Relaxed structures: R-3m PtCoO2(0001) on Pbca HfO2(011)

8 cells of PtCoO2(0001) on 1 of HfO2(011), with [10-10] along [100]; the film is strained by +3.3% and −0.1% in the plane and −0.4% along its normal. The learned potential PET-MAD placed the film on the substrate, for up to three pairs of terminations. DFT then relaxed up to 6 Å on each side of the interface, with the rest of the substrate held and the rest of the film rigid, and the same atoms of each slab alone.

The interface (16 Co, 32 Hf, 96 O and 16 Pt atoms), relaxed in r2SCAN+rVV10:
160
Lattice="5.037 0 0 0 11.2489 0 0 0 43.2" pbc="T T F"
O 0.531 0.666 7.05
O 2.388 6.559 7.19
O 2.559 3.293 7.837
Hf 1.381 4.963 7.753
Hf 4.285 10.659 7.841
O 0.095 3.296 7.954
O 0.124 8.842 7.987
O 2.68 9.297 8.129
O 4.642 5.66 8.397
Hf 3.68 7.471 8.438
Hf 1.297 1.777 8.537
O 3.07 0.688 8.762
Hf 3.849 3.843 9.429
O 0.369 11.083 9.53
O 2.065 5.073 9.588
Hf 1.353 9.248 9.734
O 2.563 7.576 10.214
O 0.026 7.657 10.198
O 0.064 2.301 10.293
O 2.558 2.433 10.47
O 3.097 10.027 10.723
Hf 3.752 0.721 10.782
O 4.475 5.002 11.06
Hf 1.214 6.138 11.129
Hf 3.833 8.391 11.815
O 0.644 9.457 11.806
Hf 1.23 2.569 12.131
O 1.879 4.489 12.244
O 2.506 0.842 12.445
O 5.025 0.785 12.554
O 2.506 6.882 12.663
O 5.025 6.825 12.771
O 4.375 3.171 12.99
Hf 3.749 5.109 13.069
O 3.181 9.522 13.37
Hf 1.288 10.563 13.393
Hf 3.749 1.519 14.133
O 1.856 2.561 14.157
Hf 1.288 6.974 14.458
O 0.662 8.912 14.537
O 0.012 5.258 14.755
O 2.531 5.201 14.864
O 0.012 0.049 14.973
O 2.531 11.241 15.081
O 3.181 7.588 15.3
Hf 3.807 9.525 15.379
O 4.375 2.689 15.68
Hf 1.23 3.731 15.703
Hf 3.807 5.936 16.444
O 0.662 6.977 16.467
Hf 1.23 0.142 16.768
O 1.856 2.079 16.847
O 2.506 9.674 17.065
O 5.025 9.617 17.174
O 2.506 4.465 17.283
O 5.025 4.408 17.391
O 4.375 0.755 17.61
Hf 3.749 2.692 17.689
O 3.181 7.105 17.99
Hf 1.288 8.147 18.013
O 1.856 0.144 18.777
Hf 3.749 10.352 18.753
Hf 1.288 4.558 19.078
O 0.662 6.495 19.157
O 0.012 2.841 19.375
O 2.531 2.785 19.484
O 0.012 8.881 19.593
O 2.548 8.826 19.684
O 3.191 5.155 19.873
Hf 3.816 7.071 19.979
O 4.374 0.246 20.339
Hf 1.215 1.295 20.346
O 0.636 4.628 21.049
Hf 3.813 3.533 21.059
Hf 1.239 8.969 21.318
O 1.918 10.905 21.507
O 2.519 7.234 21.631
O 5.01 7.26 21.809
O 5.003 1.943 22.043
O 2.461 2.087 21.968
O 4.582 9.749 22.416
Hf 3.688 0.35 22.457
O 3.155 4.759 22.52
Hf 1.289 5.791 22.659
O 1.885 8.848 23.276
Hf 3.708 7.873 23.398
O 0.56 4.101 23.518
Hf 1.22 2.212 23.776
O 2.39 0.347 24.18
O 4.914 0.74 24.332
O 5.027 6.555 24.296
O 2.509 6.287 24.392
O 2.934 2.951 24.521
Hf 3.902 4.719 24.503
Hf 0.97 10.108 24.473
O 4.177 9.257 24.741
Pt 4.915 1.107 26.439
Pt 2.42 0.137 26.46
Pt 2.653 2.872 26.512
Pt 0.177 3.789 26.503
Pt 2.387 5.893 26.497
Pt 4.94 6.772 26.483
Pt 1.909 8.703 26.48
Pt 4.461 9.512 26.672
O 4.906 1.34 28.45
O 2.408 2.783 28.5
O 2.376 5.598 28.49
O 4.888 6.94 28.493
O 2.362 11.207 28.471
O 4.9 4.186 28.598
O 2.368 8.367 28.62
O 4.837 9.758 28.585
Co 3.232 1.357 29.444
Co 0.715 2.77 29.468
Co 3.246 4.17 29.487
Co 0.708 5.566 29.491
Co 3.219 6.974 29.494
Co 0.709 8.369 29.507
Co 3.203 9.777 29.516
Co 0.695 11.2 29.452
O 1.572 1.346 30.403
O 4.085 2.746 30.422
O 1.564 4.159 30.43
O 4.089 5.565 30.439
O 1.568 6.973 30.441
O 4.063 8.374 30.446
O 1.53 9.801 30.435
O 4.08 11.214 30.419
Pt 1.558 1.35 32.435
Pt 4.077 2.756 32.435
Pt 1.558 4.162 32.435
Pt 4.077 5.568 32.435
Pt 1.558 6.974 32.435
Pt 4.077 8.381 32.435
Pt 1.558 9.787 32.435
Pt 4.077 11.193 32.435
O 1.552 1.35 34.405
O 4.07 2.757 34.405
O 1.552 4.163 34.405
O 4.07 5.569 34.405
O 1.552 6.975 34.405
O 4.07 8.381 34.405
O 1.552 9.787 34.405
O 4.07 11.193 34.405
Co 4.927 1.35 35.385
Co 2.408 2.757 35.385
Co 4.927 4.163 35.385
Co 2.408 5.569 35.385
Co 4.927 6.975 35.385
Co 2.408 8.381 35.385
Co 4.927 9.787 35.385
Co 2.408 11.193 35.385
O 3.255 1.351 36.239
O 0.737 2.757 36.239
O 3.255 4.163 36.239
O 0.737 5.569 36.239
O 3.255 6.975 36.239
O 0.737 8.381 36.239
O 3.255 9.788 36.239
O 0.737 11.194 36.239

The strained slab of R-3m PtCoO2(0001) alone (16 Co, 32 O and 16 Pt atoms), relaxed in r2SCAN+rVV10:
64
Lattice="5.037 0 0 0 11.2489 0 0 0 23.04" pbc="T T F"
Pt 0.033 1.356 6.665
Pt 2.552 2.763 6.664
Pt 0.03 4.169 6.665
Pt 2.548 5.575 6.665
Pt 0.033 6.981 6.665
Pt 2.552 8.387 6.665
Pt 0.03 9.793 6.665
Pt 2.547 11.199 6.665
O 0.011 1.356 8.689
O 2.53 2.762 8.689
O 0.011 4.168 8.689
O 2.53 5.574 8.689
O 0.011 6.981 8.689
O 2.53 8.386 8.689
O 0.011 9.792 8.689
O 2.53 11.199 8.689
Co 3.382 1.356 9.636
Co 0.864 2.762 9.636
Co 3.382 4.168 9.636
Co 0.864 5.574 9.636
Co 3.382 6.981 9.636
Co 0.864 8.387 9.636
Co 3.382 9.793 9.636
Co 0.863 11.199 9.636
O 1.717 1.356 10.591
O 4.235 2.762 10.591
O 1.716 4.168 10.591
O 4.235 5.574 10.59
O 1.717 6.98 10.591
O 4.235 8.387 10.591
O 1.717 9.793 10.591
O 4.235 11.199 10.591
Pt 1.711 1.358 12.595
Pt 4.229 2.764 12.595
Pt 1.711 4.17 12.595
Pt 4.229 5.576 12.595
Pt 1.711 6.982 12.595
Pt 4.229 8.388 12.595
Pt 1.711 9.794 12.595
Pt 4.229 11.2 12.595
O 1.704 1.358 14.565
O 4.223 2.764 14.565
O 1.704 4.17 14.565
O 4.223 5.576 14.565
O 1.704 6.982 14.565
O 4.223 8.388 14.565
O 1.704 9.795 14.565
O 4.223 11.201 14.565
Co 0.042 1.358 15.545
Co 2.561 2.764 15.545
Co 0.042 4.17 15.545
Co 2.561 5.576 15.545
Co 0.042 6.982 15.545
Co 2.561 8.388 15.545
Co 0.042 9.795 15.545
Co 2.561 11.201 15.545
O 3.408 1.358 16.399
O 0.889 2.764 16.399
O 3.408 4.17 16.399
O 0.889 5.577 16.399
O 3.408 6.983 16.399
O 0.889 8.389 16.399
O 3.408 9.795 16.399
O 0.889 11.201 16.399
